Relaxed crystal structures

SrRhIrP2 (P3221), relaxed in r2SCAN:
{"group": "P3_221", "cell": {"a": 6.729, "c": 7.075}, "sites": [["Sr", "3a", 0.4013, 0, "2/3"], ["Rh", "3a", 0.8716, 0, "2/3"], ["Ir", "3b", 0.4855, 0, "1/6"], ["P", "6c", 0.1216, 0.7831, 0.0404]]}

IrP2 (Pbca), relaxed in r2SCAN:
{"group": "Pbca", "cell": {"a": 10.783, "b": 5.81, "c": 5.793}, "sites": [["Ir", "8c", 0.114, 1.0005, 0.1224], ["P", "8c", 0.0783, 0.6269, 0.2464], ["P", "8c", 0.1757, 0.3859, 0.0132]]}

RhP2 (Pbca), relaxed in r2SCAN:
{"group": "Pbca", "cell": {"a": 10.666, "b": 5.811, "c": 5.802}, "sites": [["Rh", "8c", 0.1139, 0.0004, 0.1205], ["P", "8c", 0.0792, 0.6264, 0.2466], ["P", "8c", 0.1742, 0.3846, 0.0105]]}
